Computed properties of AgBi3O6 (P2/m)

This crystal was derived from CuBi3O6 (P-1; itself a constructed crystal) by replacing Cu by Ag.

How was it computed?
We optimised the atoms and lattice with plane-wave r2SCAN in VASP, keeping the symmetry. We then ran the hybrid HSE06 (VASP) on the result. For comparison we relaxed it with PBEsol (GPAW).

Computing times, on virtual CPUs of a shared Intel Xeon server
Method | k-points | One run
r2SCAN (VASP) | 7×5×4 | not given
PBEsol (GPAW) | 7×5×4 | 3.6 min on 4 CPUs
MGGAC (VASP) | 7×5×4 | not given
mBJ (VASP) | 7×5×4 | not given
B3LYP (VASP) | 4×3×2 | not given
HSE06 (VASP) | 4×3×2 | not given
One run is the wall time to compute the 10-atom cell from scratch, at fixed geometry with those k-points, plus any analysis of its bands, orbitals and charges, which differs between methods.

In a related crystal, the harmonic-mean electron mass still moved on a denser k-mesh. Spin-orbit coupling is left out of the properties listed below, though the crystal holds Bi.

What does the calculation predict?
Property | Method and value
Band gap (eV) | r2SCAN gives 0.78, HSE06 gives 1.48, PBEsol gives 0.67
Formation energy (eV/atom) | r2SCAN gives −1.009, PBEsol gives −0.960
Volume per atom (Å³) | r2SCAN gives 15.29, PBEsol gives 15.05
Harmonic-mean electron mass (m_e) | r2SCAN gives 2.378, PBEsol gives 3.921

In r2SCAN the gap is indirect; the valence edge is mainly O p; the conduction edge is mainly O p and Ag d. The hybrid B3LYP in the program VASP disagrees on the band gap, giving 1.94 eV. mBJ in the program VASP disagrees on the harmonic-mean electron mass, giving 1.391 m_e.

What is known of its stability?
At 0 K, the machine-learned potential MACE-MPA-0 finds a vibration that is very soft or unstable.

Where are the atoms?
The crystal is monoclinic (P2/m). Its primitive cell in POSCAR format:
AgBi3O6
1.0
3.9442 0.0044 0.0167
-0.0064 5.6857 0.0264
-1.4012 -0.0332 6.8141
O Ag Bi
6 1 3
Direct
0.0841 0.243 0.3062
0.9159 0.757 0.6938
0.0841 0.757 0.3062
0.9159 0.243 0.6938
0.5 0.7331 0
0.5 0.2669 0
0 0 0.5
0 0 0
0.3837 0.5 0.7363
0.6163 0.5 0.2637